Relaxed structures: R3m InSe(0001) on P2/c GdTaO4(010)

4 cells of InSe(0001) on 2 of GdTaO4(010), with [10-10] along [101]; the film is strained by +0.7% and −3.7% in the plane and +1.0% along its normal. The learned potential PET-MAD placed the film on the substrate, for up to three pairs of terminations. DFT then relaxed up to 6 Å on each side of the interface, with the rest of the substrate held and the rest of the film rigid, and the same atoms of each slab alone.

The interface (16 Gd, 24 In, 64 O, 24 Se and 16 Ta atoms), relaxed in r2SCAN+rVV10:
144
Lattice="-4.522 5.2896 0 -5.7599 -5.2896 0 0 0 60.48" pbc="T T F"
O -6.884 -2.409 7.348
O -8.848 -0.227 7.347
O -3.707 -0.227 7.347
O -6.265 2.881 7.348
Gd -5.607 -3.965 8.304
Gd -4.988 1.325 8.304
Ta -7.869 -1.321 8.453
Ta -2.728 -1.321 8.453
O -4.099 -2.564 9.191
O -6.494 -0.079 9.194
O -1.353 -0.079 9.194
O -3.481 2.725 9.191
O -6.846 -2.709 9.999
O -8.889 0.063 9.999
O -3.748 0.063 9.999
O -6.227 2.581 9.999
Ta -7.557 1.322 10.687
Ta -2.416 1.322 10.687
Gd -5.296 -1.321 11.038
Gd -4.677 3.968 11.038
O -4.219 -3.153 11.869
O -6.375 0.508 11.87
O -1.234 0.508 11.87
O -3.6 2.136 11.869
O -6.685 -2.105 12.762
O -9.048 -0.54 12.762
O -3.907 -0.54 12.762
O -6.066 3.185 12.762
Gd -5.605 -3.967 13.588
Gd -4.986 1.322 13.588
Ta -7.866 -1.322 13.982
Ta -2.725 -1.322 13.982
O -4.059 -2.6 14.699
O -6.532 -0.045 14.699
O -1.391 -0.045 14.699
O -3.44 2.689 14.699
O -6.842 -2.689 15.373
O -8.891 0.045 15.373
O -3.75 0.045 15.373
O -6.223 2.6 15.373
Ta -7.557 1.322 16.091
Ta -2.416 1.322 16.091
Gd -5.296 -1.322 16.484
Gd -4.677 3.967 16.484
O -4.216 -3.185 17.31
O -6.375 0.54 17.31
O -1.234 0.54 17.31
O -3.597 2.105 17.31
O -6.685 -2.105 18.224
O -9.048 -0.54 18.224
O -3.907 -0.54 18.224
O -6.066 3.185 18.224
Gd -5.605 -3.967 19.05
Gd -4.986 1.322 19.05
Ta -7.866 -1.322 19.443
Ta -2.725 -1.322 19.443
O -4.059 -2.6 20.161
O -6.532 -0.045 20.161
O -1.391 -0.045 20.161
O -3.44 2.689 20.161
O -6.842 -2.689 20.835
O -8.891 0.045 20.835
O -3.75 0.045 20.835
O -6.223 2.6 20.835
Ta -7.557 1.322 21.552
Ta -2.416 1.322 21.552
Gd -5.296 -1.322 21.946
Gd -4.677 3.967 21.946
O -4.216 -3.185 22.772
O -6.375 0.54 22.772
O -1.234 0.54 22.772
O -3.597 2.105 22.772
O -6.696 -2.128 23.697
O -9.033 -0.515 23.697
O -3.895 -0.516 23.698
O -6.081 3.161 23.698
Gd -5.603 -3.966 24.532
Gd -4.989 1.322 24.532
Ta -7.864 -1.32 24.896
Ta -2.728 -1.323 24.897
O -4.049 -2.591 25.586
O -6.542 -0.053 25.586
O -1.405 -0.049 25.579
O -3.427 2.695 25.577
O -6.797 -2.708 26.383
O -8.932 0.065 26.38
O -3.796 0.065 26.384
O -6.182 2.582 26.381
Ta -7.556 1.323 27.097
Ta -2.418 1.325 27.084
Gd -4.679 3.971 27.345
Gd -5.296 -1.322 27.363
O -4.008 -2.925 28.245
O -6.583 0.28 28.246
O -1.451 0.267 28.232
O -3.385 2.386 28.229
Se -9.058 -0.043 30.691
Se -6.131 2.663 30.693
Se -5.324 -1.358 30.75
Se -2.472 1.312 30.874
In -6.811 0.447 31.959
In -5.958 -3.575 32.052
In -3.081 -0.925 32.064
In -3.941 3.096 32.076
In -5.977 -3.535 34.827
In -3.11 -0.901 34.832
In -6.813 0.436 34.785
In -3.936 3.085 34.835
Se -5.341 -1.336 36.117
Se -9.042 -0.014 36.117
Se -2.461 1.309 36.117
Se -6.162 2.631 36.117
Se -3.842 -3.102 39.251
Se -7.543 -1.78 39.251
Se -0.962 -0.457 39.251
Se -4.663 0.865 39.251
In -5.31 -1.335 40.55
In -9.011 -0.013 40.55
In -2.43 1.31 40.55
In -6.131 2.632 40.55
In -5.303 -1.334 43.337
In -9.004 -0.012 43.337
In -2.423 1.31 43.337
In -6.124 2.633 43.337
Se -3.833 -3.099 44.638
Se -7.534 -1.777 44.638
Se -0.954 -0.454 44.638
Se -4.654 0.868 44.638
Se -6.036 -3.543 47.771
Se -3.156 -0.898 47.771
Se -6.857 0.424 47.771
Se -3.977 3.069 47.771
In -3.803 -3.098 49.071
In -7.504 -1.776 49.071
In -0.923 -0.454 49.071
In -4.624 0.869 49.071
In -3.801 -3.109 51.862
In -7.502 -1.787 51.862
In -0.921 -0.465 51.862
In -4.622 0.858 51.862
Se -6.034 -3.555 53.162
Se -3.154 -0.91 53.162
Se -6.855 0.413 53.162
Se -3.975 3.057 53.162

The strained slab of R3m InSe(0001) alone (24 In and 24 Se atoms), relaxed in r2SCAN+rVV10:
48
Lattice="-4.522 5.2896 0 -5.7599 -5.2896 0 0 0 35.84" pbc="T T F"
Se -5.34 -1.328 6.705
Se -9.04 -0.006 6.705
Se -2.46 1.316 6.704
Se -6.161 2.64 6.706
In -5.987 -3.53 8.007
In -3.108 -0.884 8.007
In -6.808 0.438 8.008
In -3.928 3.082 8.007
In -5.993 -3.521 10.793
In -3.113 -0.876 10.794
In -6.813 0.446 10.794
In -3.934 3.091 10.794
Se -5.347 -1.32 12.091
Se -9.048 0.002 12.091
Se -2.467 1.325 12.091
Se -6.168 2.647 12.091
Se -3.848 -3.086 15.224
Se -7.549 -1.764 15.224
Se -0.968 -0.441 15.224
Se -4.669 0.881 15.224
In -5.316 -1.319 16.524
In -9.017 0.003 16.524
In -2.436 1.325 16.524
In -6.137 2.648 16.524
In -5.309 -1.319 19.31
In -9.01 0.004 19.31
In -2.429 1.326 19.31
In -6.13 2.648 19.31
Se -3.84 -3.083 20.611
Se -7.54 -1.761 20.611
Se -0.96 -0.439 20.611
Se -4.661 0.884 20.611
Se -6.042 -3.527 23.744
Se -3.162 -0.882 23.744
Se -6.863 0.44 23.744
Se -3.983 3.085 23.744
In -3.809 -3.083 25.044
In -7.51 -1.76 25.044
In -0.929 -0.438 25.044
In -4.63 0.885 25.044
In -3.807 -3.094 27.835
In -7.508 -1.771 27.835
In -0.927 -0.449 27.835
In -4.628 0.873 27.835
Se -6.04 -3.539 29.136
Se -3.16 -0.894 29.136
Se -6.861 0.428 29.136
Se -3.981 3.073 29.136
